Relaxed surfaces of CsLa24O36 (C2/m)

Miller indices refer to the conventional cell with roughly a = 6.8 Å, b = 11.7 Å, c = 29.8 Å, beta = 94.3°. A slab's termination, or an adsorbate's site, needn't be the most stable one. Unless it was free, the lattice is the bulk crystal's, which may come from another functional.

A (132) slab (4 Cs, 96 La and 144 O atoms), relaxed in r2SCAN with the first 164 atoms held:
244
Lattice="11.7021 0 0 -1.9346 30.6663 0 0 0 34.5025" pbc="T T F"
O 7.801 10.739 13
O 0.001 2.023 13.128
O 3.899 2.023 13.127
O 7.801 2.023 13.13
O 1.95 6.56 13.168
O 5.851 6.568 13.17
O 9.752 6.568 13.171
O 0.095 10.698 13.159
O 3.806 10.697 13.159
O 5.842 24.393 13.24
O 9.793 24.393 13.24
O 0.011 28.54 13.193
O 3.922 28.539 13.194
O 7.817 28.542 13.186
O 1.966 24.382 13.282
La 1.95 8.942 13.801
La 5.851 8.959 13.805
La 9.751 8.958 13.806
La 1.966 26.775 13.893
La 5.862 26.777 13.885
La 9.772 26.777 13.885
La -0.005 5.624 14.088
La 3.905 5.624 14.088
La 7.801 5.626 14.08
La 0.016 23.442 14.167
La 3.917 23.442 14.167
La 7.817 23.459 14.172
O -0.026 8.008 14.733
O 3.926 8.008 14.733
O 7.801 8.019 14.691
O 5.851 12.401 14.72
O 9.751 12.401 14.72
O 1.951 3.859 14.786
O 5.846 3.862 14.779
O 9.756 3.861 14.779
O 1.951 12.705 14.801
O 5.962 21.704 14.814
O 9.673 21.703 14.814
O 0.016 25.833 14.802
O 3.917 25.833 14.802
O 7.817 25.841 14.804
O 1.966 30.378 14.843
O 5.868 30.378 14.845
O 9.766 30.377 14.845
O 1.966 21.662 14.973
La 0 2.096 15.478
La 3.901 2.096 15.477
La 7.802 2.098 15.479
La 7.817 19.931 15.533
Cs 1.958 15.767 15.619
La 0.042 19.92 15.578
La 3.89 19.919 15.578
La 0.026 11.615 15.66
La 3.874 11.614 15.66
La 7.801 11.603 15.705
La 0.016 29.437 15.76
La 3.917 29.438 15.76
La 7.817 29.435 15.759
O 1.95 9.872 16.265
O 1.95 1.156 16.395
O 5.852 1.156 16.392
O 9.75 1.155 16.392
O 0 5.701 16.435
O 3.9 5.701 16.436
O 7.801 5.693 16.433
O 5.946 9.83 16.424
O 9.657 9.83 16.424
O 1.966 18.828 16.437
O 5.867 19.133 16.518
O 9.768 19.133 16.518
O -0.009 23.526 16.504
O 3.942 23.526 16.505
O 7.817 23.515 16.547
O 1.966 27.674 16.451
O 5.862 27.672 16.458
O 9.773 27.672 16.459
La 0 8.091 17.07
La 3.9 8.091 17.07
La 7.801 8.075 17.066
La 0.011 25.909 17.15
La 3.921 25.91 17.15
La 7.817 25.908 17.158
La 1.95 4.759 17.345
La 5.846 4.757 17.352
La 9.756 4.757 17.353
La 1.966 22.592 17.437
La 5.867 22.575 17.432
La 9.768 22.575 17.432
O -0.005 2.994 18.044
O 3.905 2.994 18.044
O 5.825 7.14 17.998
O 9.777 7.141 17.998
O 1.95 7.152 17.956
O 0 11.534 17.985
O 3.9 11.533 17.985
O 7.802 2.992 18.051
O 7.802 11.838 18.066
O 0.111 20.837 18.079
O 3.822 20.836 18.079
O 1.966 24.974 18.069
O 5.867 24.965 18.067
O 9.768 24.965 18.067
O 0.017 29.511 18.11
O 3.915 29.51 18.11
O 7.817 29.511 18.108
O 7.817 20.794 18.238
La 1.951 1.231 18.744
La 5.851 1.229 18.743
La 9.752 1.229 18.742
La 1.966 19.064 18.798
La 5.893 19.053 18.842
La 9.741 19.052 18.842
La 5.878 10.747 18.925
La 9.725 10.746 18.925
Cs 7.809 14.9 18.884
La 1.95 10.735 18.97
La 1.966 28.568 19.024
La 5.867 28.57 19.025
La 9.768 28.57 19.024
O 7.801 9.005 19.53
O 0.001 0.289 19.657
O 3.899 0.288 19.657
O 7.801 0.288 19.659
O 1.95 4.825 19.698
O 5.851 4.834 19.7
O 9.752 4.834 19.7
O 0.095 8.963 19.689
O 3.806 8.962 19.689
O 7.817 17.961 19.701
O 0.011 26.805 19.723
O 3.922 26.805 19.724
O 7.817 26.807 19.716
O 0.016 18.266 19.783
O 3.917 18.266 19.783
O 1.966 22.647 19.812
O 5.842 22.658 19.769
O 9.793 22.659 19.77
La 1.95 7.207 20.331
La 5.851 7.224 20.335
La 9.751 7.224 20.335
La 1.966 25.04 20.423
La 5.862 25.042 20.415
La 9.772 25.042 20.415
La -0.005 3.889 20.617
La 3.905 3.89 20.617
La 7.801 3.891 20.609
La 0.016 21.708 20.697
La 3.917 21.708 20.697
La 7.817 21.724 20.701
O 7.801 6.284 21.22
O 1.951 2.125 21.316
O 5.846 2.127 21.308
O 9.756 2.127 21.309
O -0.026 6.273 21.263
O 3.926 6.273 21.263
O 5.962 19.969 21.344
O 9.673 19.969 21.343
O 0.016 24.098 21.332
O 3.917 24.098 21.332
O 7.817 24.106 21.334
O 1.966 28.643 21.373
O 5.868 28.644 21.375
O 9.766 28.643 21.375
O 1.966 19.927 21.502
O 1.97 14.26 8.797
O 5.995 14.363 8.99
O 9.647 14.353 8.987
La 7.823 13.13 9.217
La -0.002 13.489 9.354
La 3.951 13.495 9.354
O 0.002 7.487 9.936
O 3.897 7.49 9.935
O 7.8 7.466 9.997
O 5.875 11.397 10.139
O 9.725 11.391 10.141
O 1.941 11.375 10.192
Cs 7.823 16.435 10.498
La 7.801 9.733 10.624
La 0.019 9.764 10.564
La 3.88 9.766 10.564
La 1.95 6.523 10.821
La 5.83 6.519 10.835
La 9.769 6.518 10.835
O 1.951 8.799 11.483
O 5.815 8.826 11.517
O 9.784 8.824 11.518
O 7.812 13.514 11.538
O 1.95 0.696 11.589
O 5.851 0.69 11.59
O 9.752 0.692 11.589
O 0.004 13.476 11.635
O 3.913 13.473 11.634
O 7.802 4.636 11.691
O -0.012 4.658 11.674
O 3.915 4.659 11.673
La 1.95 2.949 12.21
La 5.855 2.95 12.208
La 9.748 2.95 12.207
La 1.957 12.466 12.406
La 5.885 12.501 12.372
La 9.735 12.5 12.372
La 1.966 30.372 12.459
La 5.868 30.369 12.461
La 9.765 30.37 12.46
La 0.002 0.296 22.042
La 3.899 0.298 22.041
La 7.801 0.294 22.043
La 0.032 18.166 22.131
La 3.883 18.165 22.131
La 7.81 18.2 22.096
La 0.019 27.716 22.295
La 3.913 27.716 22.295
La 7.818 27.717 22.292
O 1.966 26.03 22.811
O 5.853 26.007 22.829
O 9.779 26.008 22.829
O 5.855 17.193 22.868
O 9.763 17.191 22.867
O 0.016 29.975 22.914
O 3.917 29.977 22.913
O 7.817 29.97 22.914
O 1.956 17.152 22.964
O -0.016 21.842 22.985
O 3.952 21.84 22.986
O 7.817 21.868 23.019
La -0.002 24.148 23.667
La 3.937 24.147 23.667
La 7.818 24.143 23.682
La 1.967 20.933 23.879
La 5.888 20.901 23.939
La 9.748 20.902 23.938
Cs 1.944 14.232 24.005
O 7.827 19.292 24.311
O 0.043 19.275 24.361
O 3.893 19.269 24.363
O 1.968 23.2 24.506
O 5.87 23.176 24.568
O 9.766 23.179 24.566
La 5.817 17.171 25.149
La 9.769 17.178 25.149
La 1.945 17.536 25.286
O 0.121 16.313 25.515
O 3.772 16.303 25.513
O 7.797 16.406 25.705

A (110) slab (4 Cs, 96 La and 144 O atoms), relaxed in r2SCAN with the first 82 atoms held:
244
Lattice="13.5124 0 0 -1.1169 29.7015 0 0 0 28.0572" pbc="T T F"
O 4.513 18.263 12.318
O 11.27 18.263 12.318
La 0.024 18.78 12.378
La 6.781 18.78 12.378
O 2.207 20.3 12.545
O 8.963 20.3 12.545
La 4.513 21.817 12.55
La 11.269 21.817 12.55
O -0.005 22.498 12.568
O 6.751 22.498 12.568
O 4.513 24.285 12.71
O 11.269 24.285 12.71
La 0.006 24.961 12.75
La 6.763 24.961 12.75
O 2.264 26.484 12.849
O 9.02 26.484 12.849
La 4.514 28.007 12.953
La 11.27 28.007 12.953
O 0.01 28.68 12.998
O 6.766 28.68 12.998
O 5.632 0.768 13.114
O 12.388 0.768 13.114
La 1.126 1.442 13.158
La 7.882 1.442 13.158
O 3.383 2.964 13.258
O 10.139 2.964 13.258
La 5.625 4.486 13.356
La 12.381 4.486 13.356
O 1.126 5.154 13.4
O 7.882 5.154 13.4
O 5.601 6.951 13.517
O 12.357 6.951 13.517
La 1.126 7.613 13.561
La 7.882 7.613 13.561
O 3.268 9.141 13.66
O 10.025 9.141 13.66
La 5.661 10.667 13.76
La 12.417 10.667 13.76
O 1.126 11.499 13.815
O 7.882 11.499 13.815
Cs 1.131 14.66 14.029
Cs 7.887 14.66 14.029
O 1.135 17.822 14.242
O 7.891 17.822 14.242
La 3.357 18.654 14.297
La 10.113 18.654 14.297
O 5.749 20.179 14.397
O 12.505 20.179 14.397
La 1.135 21.708 14.497
La 7.891 21.708 14.497
O 3.417 22.37 14.54
O 10.173 22.37 14.54
O 1.135 24.167 14.657
O 7.891 24.167 14.657
La 3.393 24.834 14.701
La 10.149 24.834 14.701
O 5.634 26.357 14.8
O 12.39 26.357 14.8
La 1.135 27.878 14.899
La 7.891 27.878 14.899
O 3.386 28.552 14.943
O 10.142 28.552 14.943
O 2.251 0.64 15.059
O 9.008 0.64 15.059
La 4.504 1.313 15.104
La 11.26 1.313 15.104
O -0.002 2.836 15.208
O 6.754 2.836 15.208
La 2.255 4.359 15.307
La 9.011 4.359 15.307
O 4.504 5.035 15.347
O 11.26 5.035 15.347
O 2.267 6.822 15.489
O 9.023 6.822 15.489
La 4.504 7.503 15.508
La 11.26 7.503 15.508
O 0.055 9.02 15.512
O 6.811 9.02 15.512
La 2.237 10.54 15.68
La 8.993 10.54 15.68
O 4.504 11.057 15.74
O 11.26 11.057 15.74
O 11.666 18.355 8.616
O 0.077 22.786 8.63
La 6.885 19.032 8.736
La 0.151 19.094 8.711
La 4.58 22.219 8.689
La 11.418 22.22 8.714
O 6.781 22.798 8.658
O 4.623 24.501 8.711
O 11.434 24.496 8.729
O 5.069 17.819 8.944
La 0.144 25.146 8.915
La 6.861 25.127 8.901
O -0.032 28.935 8.994
O 6.645 28.996 9.034
O 12.446 0.95 9.127
O 5.624 1.009 9.142
O 8.939 20.318 9.128
O 2.427 20.428 9.058
La 4.447 28.373 9.101
La 11.293 28.366 9.068
La 1.203 1.559 9.267
La 7.814 1.58 9.294
O 8.932 26.639 9.334
O 7.866 5.457 9.412
O 2.254 26.683 9.352
La 12.28 4.59 9.514
La 5.693 4.882 9.48
O 0.754 5.653 9.467
O 5.708 7.153 9.588
O 12.416 8.241 9.63
O 3.077 3.081 9.738
La 7.937 7.799 9.71
La 1.148 8.081 9.687
O 10.278 3.247 9.805
O 0.782 10.535 9.786
Cs 6.361 15.176 9.837
La 12.112 10.535 9.867
O 9.733 9.405 10.205
La 5.496 10.929 10.177
O 3.505 9.475 10.333
La 3.478 18.742 10.283
La 10.198 18.762 10.285
O 5.78 20.408 10.325
O 7.874 17.899 10.422
O 1.117 18.074 10.415
O 12.596 20.503 10.377
O 7.331 12.102 10.479
La 1.226 21.944 10.572
La 7.945 21.957 10.566
O 3.527 22.677 10.602
O 10.273 22.658 10.568
O 1.137 24.378 10.744
O 7.885 24.386 10.747
La 3.454 25.136 10.697
La 10.19 25.142 10.683
O 5.652 26.619 10.716
O 12.445 26.597 10.716
La 1.13 28.09 10.923
La 7.863 28.098 10.885
O 10.21 28.785 10.983
O 3.435 28.862 11.009
O 2.164 0.815 11.135
O 8.943 0.865 11.097
La 11.258 1.528 11.115
La 4.448 1.652 11.125
O -0.08 3.139 11.061
O 6.773 3.105 11.082
La 2.127 4.688 11.201
La 9.012 4.587 11.31
O 11.352 5.446 11.329
O 4.527 5.239 11.363
O 8.935 7.001 11.539
O 2.194 7.096 11.467
La 4.482 7.712 11.547
O 6.661 9.356 11.633
La 11.2 7.836 11.666
La 8.91 10.985 11.719
La 2.173 10.727 11.791
O 11.294 11.435 11.785
O 4.436 11.622 12
O -0.03 9.246 12.118
O 9.047 20.075 15.94
O 4.582 17.698 16.057
O 11.236 17.886 16.272
La 0.108 18.335 16.338
La 6.845 18.593 16.266
O 2.356 19.965 16.424
La 11.329 21.485 16.391
La 4.536 21.609 16.51
O 0.083 22.319 16.518
O 6.824 22.224 16.59
O 11.178 23.874 16.728
O 4.49 24.081 16.695
La 0.006 24.733 16.748
La 6.891 24.633 16.856
La 4.569 27.668 16.932
La 11.272 27.793 16.942
O 6.853 28.506 16.922
O 5.583 0.458 17.048
O 2.245 26.216 16.975
O 9.097 26.182 16.996
O 0.074 28.455 16.961
O 12.319 0.535 17.074
La 7.887 1.231 17.134
La 1.154 1.222 17.172
O 3.365 2.702 17.342
O 10.084 2.723 17.341
O 1.132 4.935 17.31
O 7.881 4.942 17.313
La 5.563 4.185 17.36
La 12.34 4.178 17.374
O 5.49 6.643 17.456
O 12.257 6.663 17.489
La 1.072 7.363 17.491
La 7.792 7.377 17.485
O 7.901 11.246 17.642
O 1.143 11.421 17.636
O 1.687 17.219 17.578
O 9.933 8.817 17.681
O 3.237 8.913 17.732
O 5.512 19.845 17.724
La 5.54 10.579 17.774
La 12.332 10.559 17.772
La 3.521 18.392 17.881
O -0.716 19.915 17.852
Cs 2.657 14.144 18.22
La 10.418 18.786 18.19
O 8.236 18.785 18.271
La 1.081 21.521 18.347
O 12.252 26.074 18.252
O 5.94 26.239 18.319
O 10.113 21.079 18.427
La 7.87 21.24 18.37
O 3.309 22.168 18.469
La 10.25 24.73 18.543
O 8.263 23.667 18.59
O 1.151 23.864 18.645
La 3.324 24.438 18.578
O 6.764 2.637 18.705
O 0.085 2.682 18.723
La 1.203 27.74 18.764
La 7.815 27.762 18.79
O 0.078 9.002 18.93
O 3.393 28.311 18.915
O 10.084 28.371 18.93
O 2.373 0.325 19.023
La 4.57 0.947 18.956
La 11.237 0.954 18.989
O 6.59 8.893 19
O 9.05 0.386 19.063
La 8.874 4.174 19.143
O 3.948 11.501 19.113
La 2.156 4.194 19.156
O 4.394 4.82 19.346
O 11.096 4.825 19.328
La 11.112 7.101 19.343
La 8.866 10.227 19.346
La 2.133 10.289 19.321
O 2.236 6.523 19.4
O 8.94 6.534 19.427
La 4.438 7.102 19.369
O 10.863 10.965 19.441
